Relaxed structures: Pm-3m SrTiO3(100) on R-3m Ba3Nb2O8(01-12)

6 cells of SrTiO3(100) on 2 of Ba3Nb2O8(01-12), with [010] along [01-1-1]; the film is strained by +2.6% and +1.4% in the plane and −0.9% along its normal. The learned potential PET-MAD placed the film on the substrate, for up to three pairs of terminations. DFT then relaxed up to 6 Å on each side of the interface, with the rest of the substrate held and the rest of the film rigid, and the same atoms of each slab alone.

The interface (24 Ba, 16 Nb, 154 O, 30 Sr and 30 Ti atoms), relaxed in r2SCAN+rVV10:
254
Lattice="0 7.9162 0 -12.0121 0 0 0 0 51.2" pbc="T T F"
O -6.554 5.894 6.808
O -0.548 5.894 6.808
Ba -8.877 4.947 7.384
Ba -2.871 4.947 7.384
O -6.55 0.85 7.775
O -0.544 0.85 7.775
Nb -6.055 7.051 8.142
Nb -0.049 7.051 8.142
O -10.221 6.821 8.61
O -4.215 6.821 8.61
O -10.353 3.398 8.973
O -4.347 3.398 8.973
O -7.542 3.591 9.105
O -1.536 3.591 9.105
Ba -8.752 1.135 9.251
Ba -2.746 1.135 9.251
O -7.221 6.671 9.553
O -1.215 6.671 9.553
Nb -11.928 3.256 9.957
Nb -5.923 3.256 9.957
O -6.07 1.651 10.855
O -0.064 1.651 10.855
Ba -8.991 5.156 11
Ba -2.985 5.156 11
O -11.775 4.549 11.273
O -5.769 4.549 11.273
O -9.079 7.822 11.609
O -3.073 7.822 11.609
Ba -6.01 7.215 11.964
Ba -0.004 7.215 11.964
O -8.968 2.883 12.165
O -2.962 2.883 12.165
Nb -9.009 1.216 12.93
Nb -3.003 1.216 12.93
O -10.517 5.683 13.642
O -7.501 5.683 13.642
O -4.511 5.683 13.642
O -1.495 5.683 13.642
Ba -6.006 3.359 13.814
Ba 0 3.359 13.814
O -10.517 1.036 13.986
O -7.501 1.036 13.986
O -4.511 1.036 13.986
O -1.495 1.036 13.986
Nb -9.009 5.503 14.698
Nb -3.003 5.503 14.698
O -9.009 3.849 15.504
O -3.003 3.849 15.504
Ba -6.006 7.45 15.678
Ba 0 7.45 15.678
O -9.009 6.827 15.99
O -3.003 6.827 15.99
O -6.006 2.17 16.314
O 0 2.17 16.314
Ba -9.009 1.547 16.626
Ba -3.003 1.547 16.626
O -6.006 5.148 16.8
O 0 5.148 16.8
Nb -6.006 3.494 17.606
Nb 0 3.494 17.606
O -10.504 0.045 18.318
O -7.514 0.045 18.318
O -4.498 0.045 18.318
O -1.508 0.045 18.318
Ba -9.009 5.638 18.49
Ba -3.003 5.638 18.49
O -10.504 3.314 18.662
O -7.514 3.314 18.662
O -4.498 3.314 18.662
O -1.508 3.314 18.662
Nb -6.006 7.781 19.374
Nb 0 7.781 19.374
O -5.942 6.068 20.028
O -0.065 6.066 20.022
Ba -3.007 1.773 20.34
Ba -9.005 1.747 20.381
O -5.797 1.148 20.737
O -0.208 1.147 20.739
O -9.014 7.169 20.734
O -3.001 4.455 20.851
O -9.042 4.288 21.123
Ba -12.009 3.904 21.294
Ba -6.009 3.91 21.319
O -3.001 7.182 21.826
Nb -9.02 5.895 22.04
Nb -3.002 5.406 22.434
O -10.636 5.909 22.943
O -7.391 5.873 22.92
O -10.444 1.519 23.043
O -7.595 1.496 23.007
O -3.015 2.88 22.971
Ba -5.428 7.867 23.158
Ba -0.593 7.883 23.164
O -4.655 5.326 23.3
O -1.352 5.322 23.306
Nb -9.007 1.251 24.139
O -3.021 0.506 24.499
Nb -3.019 2.284 24.731
Ba -11.217 4.538 25.048
O -9.002 7.471 24.989
O -4.929 2.624 25.117
O -1.079 2.6 25.09
Ba -6.845 4.595 25.095
O -8.994 2.826 25.173
O -9.003 4.934 26.799
O -2.965 2.681 26.875
O -11.022 6.745 26.867
O -6.855 6.733 26.85
Ti -9.185 6.771 26.896
Ti -5.12 2.579 27.032
Ti -1.003 2.556 27.006
O -4.971 4.804 27.017
O -0.982 4.842 26.996
O -0.954 0.749 27.184
O -5.012 0.774 27.225
Ti -9.096 2.694 27.156
O -11.02 2.832 27.16
O -6.982 2.81 27.181
Ti -5.045 6.649 27.214
Ti -1.15 6.662 27.232
O -9.045 0.911 27.323
O -2.979 6.758 27.257
Sr -3.064 4.612 28.833
Sr -7.072 0.712 28.92
Sr -7.085 4.748 28.933
O -9.005 6.695 28.895
Sr -11.07 0.732 28.972
Sr -3.078 0.811 28.961
O -4.864 2.83 28.976
O -1.105 2.833 28.958
O -9.013 3.066 28.987
Sr -11.096 4.711 28.96
O -5.118 6.673 29.009
O -0.864 6.682 29.004
O -9.009 0.857 30.815
O -4.996 0.809 30.882
O -1.013 0.812 30.88
Ti -9.109 2.738 30.901
Ti -5.101 2.728 30.876
Ti -1.119 2.728 30.886
O -10.997 2.787 30.871
O -6.983 2.787 30.858
O -5.022 4.783 30.943
O -0.987 4.78 30.936
Ti -9.106 6.667 30.867
Ti -5.119 6.67 30.945
O -2.982 6.738 30.859
Ti -1.114 6.671 30.944
O -10.981 6.767 30.914
O -7.005 6.765 30.926
O -2.986 2.794 30.957
O -9.006 4.804 30.969
Sr -11.034 0.805 32.826
Sr -7.029 0.805 32.826
Sr -3.026 0.805 32.826
O -9.032 2.784 32.826
O -5.027 2.784 32.826
O -1.024 2.784 32.826
Sr -11.034 4.763 32.826
Sr -7.029 4.763 32.826
Sr -3.026 4.763 32.826
O -9.032 6.742 32.826
O -5.027 6.742 32.826
O -1.024 6.742 32.826
O -9.032 0.805 34.759
O -5.027 0.805 34.759
O -1.024 0.805 34.759
O -11.034 2.784 34.759
Ti -9.032 2.784 34.759
O -7.029 2.784 34.759
Ti -5.027 2.784 34.759
O -3.026 2.784 34.759
Ti -1.024 2.784 34.759
O -9.032 4.763 34.759
O -5.027 4.763 34.759
O -1.024 4.763 34.759
O -11.034 6.742 34.759
Ti -9.032 6.742 34.759
O -7.029 6.742 34.759
Ti -5.027 6.742 34.759
O -3.026 6.742 34.759
Ti -1.024 6.742 34.759
Sr -11.034 0.805 36.691
Sr -7.029 0.805 36.691
Sr -3.026 0.805 36.691
O -9.032 2.784 36.691
O -5.027 2.784 36.691
O -1.024 2.784 36.691
Sr -11.034 4.763 36.691
Sr -7.029 4.763 36.691
Sr -3.026 4.763 36.691
O -9.032 6.742 36.691
O -5.027 6.742 36.691
O -1.024 6.742 36.691
O -9.032 0.805 38.624
O -5.027 0.805 38.624
O -1.024 0.805 38.624
O -11.034 2.784 38.624
Ti -9.032 2.784 38.624
O -7.029 2.784 38.624
Ti -5.027 2.784 38.624
O -3.026 2.784 38.624
Ti -1.024 2.784 38.624
O -9.032 4.763 38.624
O -5.027 4.763 38.624
O -1.024 4.763 38.624
O -11.034 6.742 38.624
Ti -9.032 6.742 38.624
O -7.029 6.742 38.624
Ti -5.027 6.742 38.624
O -3.026 6.742 38.624
Ti -1.024 6.742 38.624
Sr -10.992 0.816 40.485
Sr -6.988 0.816 40.485
Sr -2.984 0.816 40.485
O -9.061 2.777 40.537
O -5.057 2.777 40.537
O -1.053 2.777 40.537
Sr -10.992 4.774 40.485
Sr -6.988 4.774 40.485
Sr -2.984 4.774 40.485
O -9.061 6.735 40.537
O -5.057 6.735 40.537
O -1.053 6.735 40.537
O -9.022 0.8 42.477
O -5.018 0.8 42.477
O -1.014 0.8 42.477
O -11.054 2.782 42.479
Ti -8.94 2.796 42.527
O -7.05 2.782 42.479
Ti -4.936 2.796 42.527
O -3.046 2.782 42.479
Ti -0.932 2.796 42.527
O -9.022 4.758 42.477
O -5.018 4.758 42.477
O -1.014 4.758 42.477
O -11.054 6.74 42.479
O -7.05 6.74 42.479
O -3.046 6.74 42.479
Ti -8.94 6.754 42.527
Ti -4.936 6.754 42.527
Ti -0.932 6.754 42.527
Sr -10.926 0.817 44.166
Sr -6.922 0.817 44.166
Sr -2.918 0.817 44.166
Sr -10.926 4.775 44.166
Sr -6.922 4.775 44.166
Sr -2.918 4.775 44.166
O -9.101 2.773 44.399
O -5.097 2.773 44.399
O -1.093 2.773 44.399
O -9.101 6.731 44.399
O -5.097 6.731 44.399
O -1.093 6.731 44.399

The strained slab of Pm-3m SrTiO3(100) alone (90 O, 30 Sr and 30 Ti atoms), relaxed in r2SCAN+rVV10:
150
Lattice="0 7.9162 0 -12.0121 0 0 0 0 30.72" pbc="T T F"
O -8.987 0.743 6.694
O -4.982 0.743 6.694
O -0.979 0.743 6.694
O -10.95 2.751 6.724
O -6.946 2.751 6.724
O -2.942 2.751 6.724
O -8.987 4.701 6.694
O -4.983 4.701 6.694
O -0.979 4.701 6.694
O -10.95 6.709 6.724
O -6.946 6.709 6.724
O -2.942 6.71 6.724
Ti -9.137 2.86 6.782
Ti -5.133 2.86 6.782
Ti -1.129 2.86 6.782
Ti -9.137 6.818 6.782
Ti -5.133 6.818 6.782
Ti -1.129 6.818 6.782
Sr -11.102 0.843 8.487
Sr -7.098 0.843 8.487
Sr -3.094 0.843 8.487
Sr -11.102 4.801 8.487
Sr -7.098 4.801 8.487
Sr -3.094 4.801 8.487
O -8.984 2.752 8.604
O -4.98 2.752 8.604
O -0.976 2.752 8.604
O -8.984 6.71 8.604
O -4.98 6.71 8.604
O -0.976 6.71 8.604
O -9.006 0.777 10.541
O -5.002 0.777 10.541
O -0.998 0.777 10.541
O -10.989 2.768 10.539
O -6.985 2.768 10.539
O -2.981 2.768 10.539
O -9.006 4.735 10.541
O -5.002 4.735 10.541
O -0.998 4.735 10.541
O -10.989 6.726 10.539
O -6.985 6.726 10.539
O -2.981 6.726 10.539
Ti -9.129 2.847 10.551
Ti -5.125 2.847 10.551
Ti -1.121 2.847 10.551
Ti -9.129 6.805 10.551
Ti -5.125 6.805 10.551
Ti -1.121 6.805 10.551
Sr -11.036 0.802 12.461
Sr -7.032 0.802 12.461
Sr -3.028 0.802 12.461
O -9.034 2.781 12.461
O -5.029 2.781 12.461
O -1.026 2.781 12.461
Sr -11.036 4.761 12.461
Sr -7.032 4.761 12.461
Sr -3.028 4.761 12.461
O -9.034 6.74 12.461
O -5.029 6.74 12.461
O -1.026 6.74 12.461
O -9.034 0.802 14.394
O -5.029 0.802 14.394
O -1.026 0.802 14.394
O -11.036 2.781 14.394
Ti -9.034 2.781 14.394
O -7.032 2.781 14.394
Ti -5.029 2.781 14.394
O -3.028 2.781 14.394
Ti -1.026 2.781 14.394
O -9.034 4.761 14.394
O -5.029 4.761 14.394
O -1.026 4.761 14.394
O -11.036 6.74 14.394
Ti -9.034 6.74 14.394
O -7.032 6.74 14.394
Ti -5.029 6.74 14.394
O -3.028 6.74 14.394
Ti -1.026 6.74 14.394
Sr -11.036 0.802 16.326
Sr -7.032 0.802 16.326
Sr -3.028 0.802 16.326
O -9.034 2.781 16.326
O -5.029 2.781 16.326
O -1.026 2.781 16.326
Sr -11.036 4.761 16.326
Sr -7.032 4.761 16.326
Sr -3.028 4.761 16.326
O -9.034 6.74 16.326
O -5.029 6.74 16.326
O -1.026 6.74 16.326
O -9.034 0.802 18.259
O -5.029 0.802 18.259
O -1.026 0.802 18.259
O -11.036 2.781 18.259
Ti -9.034 2.781 18.259
O -7.032 2.781 18.259
Ti -5.029 2.781 18.259
O -3.028 2.781 18.259
Ti -1.026 2.781 18.259
O -9.034 4.761 18.259
O -5.029 4.761 18.259
O -1.026 4.761 18.259
O -11.036 6.74 18.259
Ti -9.034 6.74 18.259
O -7.032 6.74 18.259
Ti -5.029 6.74 18.259
O -3.028 6.74 18.259
Ti -1.026 6.74 18.259
Sr -10.994 0.813 20.12
Sr -6.99 0.813 20.12
Sr -2.986 0.813 20.12
Sr -10.994 4.771 20.12
Sr -6.99 4.771 20.12
Sr -2.986 4.771 20.12
O -9.063 2.774 20.172
O -5.059 2.774 20.172
O -1.055 2.774 20.172
O -9.063 6.732 20.172
O -5.059 6.732 20.172
O -1.055 6.732 20.172
O -9.024 0.797 22.112
O -5.02 0.797 22.112
O -1.016 0.797 22.112
O -11.056 2.779 22.115
O -7.052 2.779 22.115
O -3.048 2.779 22.115
O -9.024 4.755 22.112
O -5.02 4.755 22.112
O -1.016 4.755 22.112
O -11.056 6.737 22.115
O -7.052 6.737 22.115
O -3.048 6.737 22.115
Ti -8.942 2.793 22.163
Ti -4.938 2.793 22.163
Ti -0.934 2.793 22.163
Ti -8.942 6.751 22.163
Ti -4.938 6.751 22.163
Ti -0.934 6.751 22.163
Sr -10.928 0.814 23.801
Sr -6.924 0.814 23.801
Sr -2.92 0.814 23.801
Sr -10.928 4.772 23.801
Sr -6.924 4.772 23.801
Sr -2.92 4.772 23.801
O -9.103 2.77 24.034
O -5.099 2.77 24.034
O -1.095 2.77 24.034
O -9.103 6.728 24.034
O -5.099 6.728 24.034
O -1.095 6.728 24.034

The interface (24 Ba, 16 Nb, 154 O, 30 Sr and 30 Ti atoms), relaxed in r2SCAN+rVV10:
254
Lattice="0 7.9162 0 -12.0121 0 0 0 0 51.2" pbc="T T F"
O -6.554 5.894 6.612
O -0.548 5.894 6.612
Ba -8.877 4.947 7.188
Ba -2.871 4.947 7.188
O -6.55 0.85 7.579
O -0.544 0.85 7.579
Nb -6.055 7.051 7.946
Nb -0.049 7.051 7.946
O -10.221 6.821 8.414
O -4.215 6.821 8.414
O -10.353 3.398 8.777
O -4.347 3.398 8.777
O -7.542 3.591 8.909
O -1.536 3.591 8.909
Ba -8.752 1.135 9.056
Ba -2.746 1.135 9.056
O -7.221 6.671 9.357
O -1.215 6.671 9.357
Nb -11.928 3.256 9.761
Nb -5.923 3.256 9.761
O -6.07 1.651 10.659
O -0.064 1.651 10.659
Ba -8.991 5.156 10.804
Ba -2.985 5.156 10.804
O -11.775 4.549 11.077
O -5.769 4.549 11.077
O -9.079 7.822 11.413
O -3.073 7.822 11.413
Ba -6.01 7.215 11.769
Ba -0.004 7.215 11.769
O -8.968 2.883 11.969
O -2.962 2.883 11.969
Nb -9.009 1.216 12.734
Nb -3.003 1.216 12.734
O -10.517 5.683 13.446
O -7.501 5.683 13.446
O -4.511 5.683 13.446
O -1.495 5.683 13.446
Ba -6.006 3.359 13.618
Ba 0 3.359 13.618
O -10.517 1.036 13.79
O -7.501 1.036 13.79
O -4.511 1.036 13.79
O -1.495 1.036 13.79
Nb -9.009 5.503 14.503
Nb -3.003 5.503 14.503
O -9.009 3.849 15.308
O -3.003 3.849 15.308
Ba -6.006 7.45 15.482
Ba 0 7.45 15.482
O -9.009 6.827 15.794
O -3.003 6.827 15.794
O -6.006 2.17 16.118
O 0 2.17 16.118
Ba -9.009 1.547 16.43
Ba -3.003 1.547 16.43
O -6.006 5.148 16.604
O 0 5.148 16.604
Nb -6.006 3.494 17.41
Nb 0 3.494 17.41
O -10.504 0.045 18.122
O -7.514 0.045 18.122
O -4.498 0.045 18.122
O -1.508 0.045 18.122
Ba -9.009 5.638 18.294
Ba -3.003 5.638 18.294
O -10.504 3.314 18.466
O -7.514 3.314 18.466
O -4.498 3.314 18.466
O -1.508 3.314 18.466
Nb -6.006 7.781 19.178
Nb 0 7.781 19.178
O -5.985 6.092 19.885
O -0.059 6.124 19.964
Ba -2.973 1.726 20.219
Ba -9.058 1.832 20.157
O -5.857 1.167 20.524
O -0.058 1.198 20.463
O -8.892 4.429 20.807
O -3.174 4.386 20.858
O -8.863 7.365 21
Ba -6.037 3.865 21.058
Ba -0.09 3.844 21.201
O -3.212 7.308 21.55
Nb -8.939 5.833 22.006
Nb -3.067 5.603 22.256
O -2.029 2.056 22.717
O -7.499 2.139 22.839
O -10.554 2.17 22.814
Ba -0.206 7.867 22.832
O -10.569 5.706 22.866
Ba -5.825 7.908 22.918
O -1.376 5.417 22.983
O -7.378 5.664 22.996
O -4.593 5.367 23.289
Nb -9.043 1.893 23.868
O -4.533 1.864 24.408
Nb -2.633 1.869 24.479
O -9.053 0.246 24.659
Ba -6.402 4.077 24.771
Ba -11.533 4.413 24.811
O -1.752 0.275 24.892
O -9.007 3.338 25.034
O -1.809 3.315 25.257
O -6.742 5.312 27.081
O -11.122 5.469 27.083
O -11.035 1.648 27.207
O -6.887 1.699 27.203
Sr -9.148 7.506 27.219
O -3.08 1.516 27.257
O -3.061 5.559 27.29
Sr -1.198 7.467 27.279
Sr -4.989 7.43 27.411
Sr -9.047 3.422 27.484
Sr -4.924 3.39 27.582
Sr -1.168 3.428 27.567
Ti -7.068 5.433 29.049
O -8.971 5.51 28.951
O -11.021 7.466 29.039
O -6.995 7.452 28.968
Ti -11.095 1.462 29.054
O -8.994 1.475 29.087
Ti -7.066 1.462 29.053
Ti -11.12 5.455 29.066
Ti -3.096 5.465 29.132
Ti -3.071 1.442 29.16
O -5 1.489 29.226
O -1.014 1.488 29.16
O -11.018 3.54 29.161
O -7.02 3.52 29.201
O -3.03 3.504 29.211
O -5 5.488 29.225
O -0.99 5.491 29.155
O -3.023 7.466 29.202
O -10.961 5.532 31.03
O -7.06 5.542 31.033
O -10.995 1.52 31.058
O -7.032 1.483 31.061
O -2.983 1.535 31.093
Sr -9.045 3.477 31.106
Sr -5.05 3.486 31.138
Sr -1.032 3.484 31.138
O -2.97 5.5 31.101
Sr -5.064 7.442 31.13
Sr -1.024 7.443 31.115
Sr -9.041 7.452 31.078
Ti -11.023 1.524 32.984
O -9.021 1.524 32.984
Ti -7.019 1.524 32.984
O -5.017 1.524 32.984
Ti -3.015 1.524 32.984
O -1.013 1.524 32.984
O -11.023 3.504 32.984
O -7.019 3.504 32.984
O -3.015 3.504 32.984
Ti -11.023 5.483 32.984
O -9.021 5.483 32.984
Ti -7.019 5.483 32.984
O -5.017 5.483 32.984
Ti -3.015 5.483 32.984
O -1.013 5.483 32.984
O -11.023 7.462 32.984
O -7.019 7.462 32.984
O -3.015 7.462 32.984
O -11.023 1.524 34.917
O -7.019 1.524 34.917
O -3.015 1.524 34.917
Sr -9.021 3.504 34.917
Sr -5.017 3.504 34.917
Sr -1.013 3.504 34.917
O -11.023 5.483 34.917
O -7.019 5.483 34.917
O -3.015 5.483 34.917
Sr -9.021 7.462 34.917
Sr -5.017 7.462 34.917
Sr -1.013 7.462 34.917
Ti -11.023 1.524 36.849
O -9.021 1.524 36.849
Ti -7.019 1.524 36.849
O -5.017 1.524 36.849
Ti -3.015 1.524 36.849
O -1.013 1.524 36.849
O -11.023 3.504 36.849
O -7.019 3.504 36.849
O -3.015 3.504 36.849
Ti -11.023 5.483 36.849
O -9.021 5.483 36.849
Ti -7.019 5.483 36.849
O -5.017 5.483 36.849
Ti -3.015 5.483 36.849
O -1.013 5.483 36.849
O -11.023 7.462 36.849
O -7.019 7.462 36.849
O -3.015 7.462 36.849
O -11.023 1.524 38.782
O -7.019 1.524 38.782
O -3.015 1.524 38.782
Sr -9.021 3.504 38.782
Sr -5.017 3.504 38.782
Sr -1.013 3.504 38.782
O -11.023 5.483 38.782
O -7.019 5.483 38.782
O -3.015 5.483 38.782
Sr -9.021 7.462 38.782
Sr -5.017 7.462 38.782
Sr -1.013 7.462 38.782
Ti -11.119 1.481 40.687
O -8.964 1.533 40.704
Ti -7.115 1.481 40.687
O -4.96 1.533 40.704
Ti -3.111 1.481 40.687
O -0.956 1.533 40.704
O -10.979 3.522 40.7
O -6.975 3.522 40.7
O -2.971 3.522 40.7
Ti -11.119 5.439 40.687
Ti -7.115 5.439 40.687
Ti -3.111 5.439 40.687
O -8.964 5.491 40.704
O -4.96 5.491 40.704
O -0.956 5.491 40.704
O -10.979 7.48 40.7
O -6.975 7.48 40.7
O -2.971 7.48 40.7
O -10.973 1.522 42.635
O -6.969 1.522 42.635
O -2.965 1.522 42.635
O -10.973 5.48 42.635
O -6.969 5.48 42.635
O -2.965 5.48 42.635
Sr -9.097 3.52 42.748
Sr -5.093 3.52 42.748
Sr -1.089 3.52 42.748
Sr -9.097 7.478 42.748
Sr -5.093 7.478 42.748
Sr -1.089 7.478 42.748
O -8.935 1.498 44.517
O -4.931 1.498 44.517
O -0.926 1.498 44.517
Ti -11.13 1.6 44.458
Ti -7.126 1.6 44.458
Ti -3.122 1.6 44.458
O -8.935 5.456 44.517
O -4.931 5.456 44.517
O -0.926 5.456 44.517
Ti -11.13 5.558 44.458
Ti -7.126 5.558 44.458
Ti -3.122 5.558 44.458
O -10.976 3.453 44.559
O -6.972 3.453 44.559
O -2.968 3.453 44.559
O -10.976 7.412 44.559
O -6.972 7.412 44.559
O -2.968 7.412 44.559

The strained slab of Pm-3m SrTiO3(100) alone (90 O, 30 Sr and 30 Ti atoms), relaxed in r2SCAN+rVV10:
150
Lattice="0 7.9162 0 -12.0121 0 0 0 0 30.72" pbc="T T F"
O -10.969 1.522 6.679
O -6.964 1.522 6.678
O -2.958 1.52 6.679
O -10.966 5.48 6.679
O -6.963 5.477 6.679
O -2.961 5.483 6.679
Sr -9.093 3.481 6.918
Sr -5.09 3.481 6.918
Sr -1.085 3.479 6.918
Sr -9.094 7.438 6.918
Sr -5.088 7.438 6.918
Sr -1.086 7.439 6.918
Ti -11.088 1.501 8.556
O -9 1.512 8.605
Ti -7.084 1.502 8.555
O -4.995 1.512 8.604
Ti -3.08 1.501 8.556
O -0.991 1.512 8.606
O -11.027 3.495 8.605
O -7.023 3.495 8.606
O -3.02 3.496 8.604
Ti -11.088 5.459 8.556
O -9 5.47 8.605
Ti -7.083 5.46 8.556
O -4.996 5.47 8.605
Ti -3.079 5.459 8.556
O -0.992 5.47 8.604
O -11.028 7.453 8.605
O -7.024 7.453 8.604
O -3.019 7.454 8.606
O -10.996 1.518 10.542
O -6.992 1.517 10.542
O -2.989 1.519 10.542
O -10.996 5.476 10.542
O -6.992 5.477 10.542
O -2.988 5.476 10.542
Sr -9.04 3.489 10.601
Sr -5.036 3.489 10.601
Sr -1.032 3.489 10.601
Sr -9.04 7.447 10.601
Sr -5.036 7.447 10.601
Sr -1.032 7.447 10.601
Ti -11.015 1.515 12.46
O -9.013 1.515 12.46
Ti -7.011 1.515 12.46
O -5.009 1.515 12.46
Ti -3.007 1.515 12.46
O -1.005 1.515 12.46
O -11.015 3.494 12.46
O -7.011 3.494 12.46
O -3.007 3.494 12.46
Ti -11.015 5.474 12.46
O -9.013 5.474 12.46
Ti -7.011 5.474 12.46
O -5.009 5.474 12.46
Ti -3.007 5.474 12.46
O -1.005 5.474 12.46
O -11.015 7.452 12.46
O -7.011 7.452 12.46
O -3.007 7.452 12.46
O -11.015 1.515 14.393
O -7.011 1.515 14.393
O -3.007 1.515 14.393
Sr -9.013 3.494 14.393
Sr -5.009 3.494 14.393
Sr -1.005 3.494 14.393
O -11.015 5.474 14.393
O -7.011 5.474 14.393
O -3.007 5.474 14.393
Sr -9.013 7.452 14.393
Sr -5.009 7.452 14.393
Sr -1.005 7.452 14.393
Ti -11.015 1.515 16.326
O -9.013 1.515 16.326
Ti -7.011 1.515 16.326
O -5.009 1.515 16.326
Ti -3.007 1.515 16.326
O -1.005 1.515 16.326
O -11.015 3.494 16.326
O -7.011 3.494 16.326
O -3.007 3.494 16.326
Ti -11.015 5.474 16.326
O -9.013 5.474 16.326
Ti -7.011 5.474 16.326
O -5.009 5.474 16.326
Ti -3.007 5.474 16.326
O -1.005 5.474 16.326
O -11.015 7.452 16.326
O -7.011 7.452 16.326
O -3.007 7.452 16.326
O -11.015 1.515 18.259
O -7.011 1.515 18.259
O -3.007 1.515 18.259
Sr -9.013 3.494 18.259
Sr -5.009 3.494 18.259
Sr -1.005 3.494 18.259
O -11.015 5.474 18.259
O -7.011 5.474 18.259
O -3.007 5.474 18.259
Sr -9.013 7.452 18.259
Sr -5.009 7.452 18.259
Sr -1.005 7.452 18.259
Ti -11.111 1.472 20.164
O -8.956 1.524 20.181
Ti -7.107 1.472 20.164
O -4.952 1.524 20.181
Ti -3.103 1.472 20.164
O -0.948 1.524 20.181
O -10.971 3.513 20.176
O -6.967 3.513 20.176
O -2.963 3.513 20.176
Ti -11.111 5.43 20.164
Ti -7.107 5.43 20.164
Ti -3.103 5.43 20.164
O -8.956 5.482 20.181
O -4.952 5.482 20.181
O -0.948 5.482 20.181
O -10.971 7.471 20.176
O -6.967 7.471 20.176
O -2.963 7.471 20.176
O -10.965 1.513 22.111
O -6.961 1.513 22.111
O -2.957 1.513 22.111
O -10.965 5.471 22.111
O -6.961 5.471 22.111
O -2.957 5.471 22.111
Sr -9.089 3.51 22.225
Sr -5.085 3.51 22.225
Sr -1.081 3.51 22.225
Sr -9.089 7.469 22.225
Sr -5.085 7.469 22.225
Sr -1.081 7.469 22.225
Ti -11.122 1.591 23.934
Ti -7.118 1.591 23.934
Ti -3.114 1.591 23.934
Ti -11.122 5.549 23.934
Ti -7.118 5.549 23.934
Ti -3.114 5.549 23.934
O -8.927 1.489 23.993
O -4.923 1.489 23.993
O -0.919 1.489 23.993
O -10.968 3.444 24.036
O -6.964 3.444 24.036
O -2.96 3.444 24.036
O -8.927 5.447 23.993
O -4.923 5.447 23.993
O -0.919 5.447 23.993
O -10.968 7.402 24.036
O -6.964 7.402 24.036
O -2.96 7.402 24.036
